Relaxed structures: Ti10Ga6C

In Ti10Ga6C, one Ga atom in 18 was replaced by Zn or Ge. All runs used one cell of 51 atoms, in which the atoms and the lattice relaxed.

Ti10Ga6C (P-31m), relaxed in PBEsol:
{"group": "P-31m", "cell": {"a": 7.547, "c": 5.218}, "sites": [["C", "1a", 0, 0, 0], ["Ga", "6k", 0, 0.3982, 0.7453], ["Ti", "2c", "1/3", "2/3", 0], ["Ti", "2d", "1/3", "2/3", 0.5], ["Ti", "6k", 0, 0.2304, 0.2395]]}

Ti10Ga6C (P-31m), relaxed in HSE06:
{"group": "P-31m", "cell": {"a": 7.563, "c": 5.294}, "sites": [["C", "1a", 0, 0, 0], ["Ga", "6k", 0, 0.3984, 0.7452], ["Ti", "2c", "1/3", "2/3", 0], ["Ti", "2d", "1/3", "2/3", 0.5], ["Ti", "6k", 0, 0.2297, 0.2371]]}

Ti10Ga6C (P-31m), relaxed in HISS:
{"group": "P-31m", "cell": {"a": 7.532, "c": 5.273}, "sites": [["C", "1a", 0, 0, 0], ["Ga", "6k", 0, 0.3984, 0.7452], ["Ti", "2c", "1/3", "2/3", 0], ["Ti", "2d", "1/3", "2/3", 0.5], ["Ti", "6k", 0, 0.2298, 0.2373]]}

Zn substituting for Ga in Ti10Ga6C (P-31m), 1 in 18, relaxed in r2SCAN:
51
Lattice="7.589 0 5.2913 -3.7924 6.5625 5.2883 -3.7924 -6.5625 5.2883" pbc="T T T"
Ti 1.753 0 1.248
Ti -0.875 -1.514 1.257
Ti -0.875 1.514 1.257
Ga -1.511 -2.621 3.943
Ga -1.511 2.621 3.943
Ti 0.873 -1.516 4.027
Ti -1.742 0 4.032
Zn 3.028 0 3.951
Ti 0.873 1.516 4.027
C 0.015 0 5.286
Ga -2.284 -3.944 6.63
Ga 1.51 -2.623 6.648
Ti -0.874 -1.514 6.551
Ga -3.019 0 6.631
Ti 1.754 0 6.552
Ga 4.562 0 6.616
Ti -0.874 1.514 6.551
Ga 1.51 2.623 6.648
Ga -2.284 3.944 6.63
Ti -0.02 -4.392 7.949
Ti -3.788 -2.184 7.932
Ti 3.802 -2.183 7.926
Ti -3.788 2.184 7.932
Ti 3.802 2.183 7.926
Ti -0.02 4.392 7.949
Ga 2.28 -3.944 9.223
Ga -1.515 -2.614 9.237
Ga -4.563 0 9.225
Ga 3.026 0 9.227
Ga -1.515 2.614 9.237
Ga 2.28 3.944 9.223
Ti 0.877 -1.516 9.32
Ti -1.752 0 9.323
Ti 0.877 1.516 9.32
Ti 0.006 -4.369 10.581
Ti -3.792 -2.176 10.585
Ti 3.795 -2.185 10.575
C -7.58 0 10.574
C 0.004 0 10.579
Ti -3.792 2.176 10.585
Ti 3.795 2.185 10.575
Ti 0.006 4.369 10.581
Ti -0.87 -1.513 11.839
Ti 1.759 0 11.837
Ti -0.87 1.513 11.839
Ga 1.522 -2.614 11.927
Ga 1.522 2.614 11.927
Ga -3.02 0 11.95
Ti 0.881 -1.519 14.604
Ti -1.73 0 14.603
Ti 0.881 1.519 14.604

Zn substituting for Ga in Ti10Ga6C (P-31m), 1 in 18, relaxed in PBEsol:
51
Lattice="7.5588 0 5.2084 -3.7783 6.536 5.2068 -3.7783 -6.536 5.2068" pbc="T T T"
Ti -0.868 -1.506 1.242
Ti 1.739 0 1.243
Ti -0.868 1.506 1.242
Ga -1.504 -2.607 3.882
Zn 3.012 0 3.882
Ga -1.504 2.607 3.882
Ti 0.864 -1.507 3.957
Ti -1.732 0 3.958
Ti 0.864 1.507 3.957
Ti -0.006 -4.367 5.224
C 0.013 0 5.205
Ti -0.006 4.367 5.224
Ti 1.748 0 6.449
Ga -2.282 -3.928 6.534
Ga 1.503 -2.607 6.541
Ti -0.869 -1.503 6.458
Ga -3.003 0 6.529
Ga 4.551 0 6.502
Ti -0.869 1.503 6.458
Ga 1.503 2.607 6.541
Ga -2.282 3.928 6.534
Ti -0.02 -4.363 7.832
Ti -3.78 -2.169 7.814
Ti 3.79 -2.172 7.792
Ti -3.78 2.169 7.814
Ti 3.79 2.172 7.792
Ti -0.02 4.363 7.832
Ga 2.278 -3.928 9.077
Ga -1.514 -2.595 9.097
Ga -4.553 0 9.092
Ga 3.009 0 9.08
Ga -1.514 2.595 9.097
Ga 2.278 3.928 9.077
Ti 0.869 -1.503 9.166
Ti -1.75 0 9.181
Ti 0.869 1.503 9.166
Ti 0.007 -4.348 10.409
Ti 3.781 -2.173 10.408
C -7.549 0 10.412
C 0 0 10.415
Ti 3.781 2.173 10.408
Ti 0.007 4.348 10.409
Ga 1.514 -2.597 11.738
Ti -0.866 -1.502 11.666
Ti 1.747 0 11.659
Ti -0.866 1.502 11.666
Ga 1.514 2.597 11.738
Ga -3.008 0 11.779
Ti 0.875 -1.511 14.372
Ti -1.711 0 14.366
Ti 0.875 1.511 14.372

Zn substituting for Ga in Ti10Ga6C (P-31m), 1 in 18, relaxed in HSE06:
51
Lattice="7.5707 0 5.2977 -3.7817 6.5478 5.2924 -3.7817 -6.5478 5.2924" pbc="T T T"
Ti 1.737 0 1.242
Ti -0.866 -1.497 1.255
Ti -0.866 1.497 1.255
Ga -1.507 -2.614 3.943
Ga -1.507 2.614 3.943
Ti 0.865 -1.501 4.033
Ti -1.72 0 4.039
Zn 3.022 0 3.962
Ti 0.865 1.501 4.033
C 0.017 0 5.293
Ga -2.278 -3.937 6.637
Ga 1.506 -2.615 6.649
Ti -0.865 -1.502 6.552
Ga -3.008 0 6.632
Ti 1.732 0 6.57
Ga 4.547 0 6.624
Ti -0.865 1.502 6.552
Ga 1.506 2.615 6.649
Ga -2.278 3.937 6.637
Ti -3.775 -2.174 7.938
Ti 3.79 -2.178 7.938
Ti -3.775 2.174 7.938
Ti 3.79 2.178 7.938
Ti -0.015 -4.384 7.952
Ti -0.015 4.384 7.952
Ga 2.276 -3.939 9.236
Ga -1.509 -2.611 9.243
Ga -4.55 0 9.235
Ga 3.018 0 9.241
Ga -1.509 2.611 9.243
Ga 2.276 3.939 9.236
Ti 0.869 -1.505 9.336
Ti -1.732 0 9.333
Ti 0.869 1.505 9.336
Ti 0.01 -4.353 10.594
Ti -3.781 -2.171 10.591
Ti 3.786 -2.181 10.586
C -7.56 0 10.581
C 0.007 0 10.59
Ti -3.781 2.171 10.591
Ti 3.786 2.181 10.586
Ti 0.01 4.353 10.594
Ti -0.858 -1.502 11.844
Ti 1.746 0 11.846
Ti -0.858 1.502 11.844
Ga 1.52 -2.608 11.943
Ga 1.52 2.608 11.943
Ga -3.007 0 11.952
Ti 0.876 -1.506 14.62
Ti -1.712 0 14.614
Ti 0.876 1.506 14.62

Zn substituting for Ga in Ti10Ga6C (P-31m), 1 in 18, relaxed in HISS:
51
Lattice="7.5395 0 5.2794 -3.7661 6.5188 5.2741 -3.7661 -6.5188 5.2741" pbc="T T T"
Ti 1.731 0 1.239
Ti -0.863 -1.489 1.255
Ti -0.863 1.489 1.255
Ga -1.501 -2.604 3.927
Zn 3.009 0 3.949
Ga -1.501 2.604 3.927
Ti 0.861 -1.495 4.019
Ti -1.712 0 4.022
Ti 0.861 1.495 4.019
C 0.017 0 5.272
Ti -0.862 -1.497 6.529
Ti -0.862 1.497 6.529
Ga -2.267 -3.92 6.609
Ga 1.498 -2.605 6.625
Ga -2.996 0 6.606
Ti 1.722 0 6.551
Ga 4.527 0 6.604
Ga 1.498 2.605 6.625
Ga -2.267 3.92 6.609
Ti -0.017 -4.367 7.924
Ti -3.754 -2.167 7.908
Ti 3.771 -2.169 7.913
Ti -3.754 2.167 7.908
Ti 3.771 2.169 7.913
Ti -0.017 4.367 7.924
Ga 2.263 -3.923 9.205
Ga -1.501 -2.601 9.213
Ga -4.529 0 9.198
Ga 3.004 0 9.213
Ga -1.501 2.601 9.213
Ga 2.263 3.923 9.205
Ti 0.864 -1.499 9.302
Ti -1.723 0 9.297
Ti 0.864 1.499 9.302
Ti 3.771 -2.175 10.548
C -7.529 0 10.545
Ti 3.771 2.175 10.548
Ti 0.009 -4.334 10.562
Ti -3.765 -2.16 10.552
C 0.008 0 10.553
Ti -3.765 2.16 10.552
Ti 0.009 4.334 10.562
Ti -0.853 -1.495 11.803
Ti 1.739 0 11.808
Ti -0.853 1.495 11.803
Ga 1.516 -2.598 11.904
Ga -2.993 0 11.911
Ga 1.516 2.598 11.904
Ti 0.872 -1.497 14.569
Ti -1.709 0 14.565
Ti 0.872 1.497 14.569

Ge substituting for Ga in Ti10Ga6C (P-31m), 1 in 18, relaxed in r2SCAN:
51
Lattice="7.5757 0 5.2844 -3.7911 6.5649 5.2891 -3.7911 -6.5649 5.2891" pbc="T T T"
C -0.003 0 0.003
Ti -0.876 -1.519 1.263
Ti 1.755 0 1.273
Ti -0.876 1.519 1.263
Ga -1.511 -2.612 3.94
Ge 3.005 0 3.931
Ga -1.511 2.612 3.94
Ti 0.88 -1.52 4.029
Ti -1.753 0 4.028
Ti 0.88 1.52 4.029
Ti -0.004 -4.363 5.286
Ti -3.785 -2.187 5.291
Ti 3.778 -2.168 5.283
C -0.005 0 5.291
Ti -3.785 2.187 5.291
Ti 3.778 2.168 5.283
Ti -0.004 4.363 5.286
Ti -0.876 -1.518 6.547
Ti 1.762 0 6.53
Ti -0.876 1.518 6.547
Ga -2.279 -3.947 6.643
Ga 1.508 -2.618 6.635
Ga -3.022 0 6.639
Ga 1.508 2.618 6.635
Ga -2.279 3.947 6.643
Ga 4.565 0 6.67
Ti 0.006 -4.387 7.928
Ti -3.801 -2.189 7.932
Ti 3.783 -2.199 7.933
Ti -3.801 2.189 7.932
Ti 3.783 2.199 7.933
Ti 0.006 4.387 7.928
Ga 2.273 -3.948 9.236
Ga -1.511 -2.621 9.223
Ga -4.559 0 9.238
Ga 3.019 0 9.222
Ga -1.511 2.621 9.223
Ga 2.273 3.948 9.236
Ti 0.872 -1.516 9.31
Ti -1.751 0 9.311
Ti 0.872 1.516 9.31
C -0.004 0 10.573
Ti -0.882 -1.518 11.837
Ti 1.746 0 11.83
Ti -0.882 1.518 11.837
Ga 1.501 -2.621 11.909
Ga -3.023 0 11.885
Ga 1.501 2.621 11.909
Ti 0.868 -1.514 14.607
Ti -1.776 0 14.615
Ti 0.868 1.514 14.607

Ge substituting for Ga in Ti10Ga6C (P-31m), 1 in 18, relaxed in PBEsol:
51
Lattice="7.5389 0 5.2155 -3.7728 6.5327 5.2204 -3.7728 -6.5327 5.2204" pbc="T T T"
Ti -0.87 -1.507 1.254
Ti 1.743 0 1.26
Ti -0.87 1.507 1.254
Ga -1.502 -2.596 3.891
Ge 2.99 0 3.881
Ga -1.502 2.596 3.891
Ti 0.876 -1.508 3.97
Ti -1.741 0 3.972
Ti 0.876 1.508 3.97
Ti -0.002 -4.347 5.213
Ti -3.769 -2.176 5.223
Ti 3.758 -2.154 5.217
C -0.006 0 5.221
C 7.534 0 5.218
Ti -3.769 2.176 5.223
Ti 3.758 2.154 5.217
Ti -0.002 4.347 5.213
Ga 1.498 -2.604 6.547
Ti -0.868 -1.508 6.47
Ti 1.748 0 6.451
Ti -0.868 1.508 6.47
Ga 1.498 2.604 6.547
Ga -2.268 -3.932 6.55
Ga -3.004 0 6.557
Ga 4.545 0 6.585
Ga -2.268 3.932 6.55
Ti 0.003 -4.365 7.823
Ti -3.779 -2.185 7.827
Ti 3.763 -2.19 7.834
Ti -3.779 2.185 7.827
Ti 3.763 2.19 7.834
Ti 0.003 4.365 7.823
Ga 2.261 -3.933 9.117
Ga -1.5 -2.606 9.106
Ga -4.54 0 9.11
Ga 3 0 9.103
Ga -1.5 2.606 9.106
Ga 2.261 3.933 9.117
Ti 0.865 -1.505 9.182
Ti -1.738 0 9.182
Ti 0.865 1.505 9.182
C -0.004 0 10.436
Ti -0.875 -1.507 11.69
Ga -3.004 0 11.734
Ti 1.734 0 11.682
Ti -0.875 1.507 11.69
Ga 1.491 -2.606 11.755
Ga 1.491 2.606 11.755
Ti 0.86 -1.502 14.407
Ti -1.769 0 14.421
Ti 0.86 1.502 14.407

Ge substituting for Ga in Ti10Ga6C (P-31m), 1 in 18, relaxed in HSE06:
51
Lattice="7.5533 0 5.2889 -3.7795 6.5476 5.2931 -3.7795 -6.5476 5.2931" pbc="T T T"
C -0.003 0 0.009
Ti -0.87 -1.509 1.259
Ti 1.742 0 1.284
Ti -0.87 1.509 1.259
Ga -1.503 -2.601 3.943
Ge 2.993 0 3.926
Ga -1.503 2.601 3.943
Ti 0.88 -1.512 4.041
Ti -1.742 0 4.032
Ti 0.88 1.512 4.041
Ti -0.005 -4.347 5.291
Ti -3.769 -2.182 5.294
Ti 3.762 -2.152 5.284
C -0.004 0 5.292
Ti -3.769 2.182 5.294
Ti 3.762 2.152 5.284
Ti -0.005 4.347 5.291
Ti -0.869 -1.507 6.54
Ti 1.756 0 6.514
Ti -0.869 1.507 6.54
Ga -2.273 -3.939 6.648
Ga 1.502 -2.609 6.645
Ga -3.013 0 6.648
Ga 1.502 2.609 6.645
Ga -2.273 3.939 6.648
Ga 4.557 0 6.677
Ti 0.003 -4.376 7.936
Ti -3.792 -2.186 7.939
Ti 3.774 -2.192 7.938
Ti -3.792 2.186 7.939
Ti 3.774 2.192 7.938
Ti 0.003 4.376 7.936
Ga 2.268 -3.938 9.242
Ga -1.505 -2.61 9.23
Ga -4.545 0 9.247
Ga 3.011 0 9.232
Ga -1.505 2.61 9.23
Ga 2.268 3.938 9.242
Ti 0.865 -1.5 9.317
Ti -1.736 0 9.323
Ti 0.865 1.5 9.317
C -0.005 0 10.58
Ti -0.875 -1.504 11.843
Ti 1.728 0 11.833
Ti -0.875 1.504 11.843
Ga 1.494 -2.613 11.914
Ga -3.014 0 11.895
Ga 1.494 2.613 11.914
Ti 0.862 -1.502 14.632
Ti -1.762 0 14.636
Ti 0.862 1.502 14.632

Ge substituting for Ga in Ti10Ga6C (P-31m), 1 in 18, relaxed in HISS:
51
Lattice="7.5254 0 5.2662 -3.7649 6.5223 5.2694 -3.7649 -6.5223 5.2694" pbc="T T T"
C -0.001 0 0.013
Ti -0.867 -1.506 1.257
Ti 1.738 0 1.289
Ti -0.867 1.506 1.257
Ga -1.499 -2.59 3.929
Ge 2.982 0 3.901
Ga -1.499 2.59 3.929
Ti 0.88 -1.51 4.028
Ti -1.743 0 4.016
Ti 0.88 1.51 4.028
Ti -0.004 -4.327 5.268
Ti -3.753 -2.169 5.273
Ti 3.747 -2.137 5.258
C -0.004 0 5.269
Ti 3.747 2.137 5.258
Ti -3.753 2.169 5.273
Ti -0.004 4.327 5.268
Ti -0.866 -1.503 6.508
Ti 1.757 0 6.479
Ti -0.866 1.503 6.508
Ga -2.265 -3.923 6.616
Ga 1.5 -2.6 6.617
Ga -3.002 0 6.626
Ga 4.543 0 6.649
Ga 1.5 2.6 6.617
Ga -2.265 3.923 6.616
Ti 0.002 -4.355 7.901
Ti -3.779 -2.182 7.904
Ti 3.764 -2.181 7.902
Ti -3.779 2.182 7.904
Ti 3.764 2.181 7.902
Ti 0.002 4.355 7.901
Ga 2.26 -3.92 9.2
Ga -1.499 -2.599 9.193
Ga -4.527 0 9.207
Ga 2.999 0 9.189
Ga -1.499 2.599 9.193
Ga 2.26 3.92 9.2
Ti 0.863 -1.493 9.269
Ti -1.729 0 9.276
Ti 0.863 1.493 9.269
C -0.004 0 10.53
Ti -0.872 -1.497 11.789
Ga -3.004 0 11.842
Ti 1.72 0 11.779
Ti -0.872 1.497 11.789
Ga 1.488 -2.604 11.857
Ga 1.488 2.604 11.857
Ti 0.859 -1.496 14.572
Ti -1.751 0 14.573
Ti 0.859 1.496 14.572
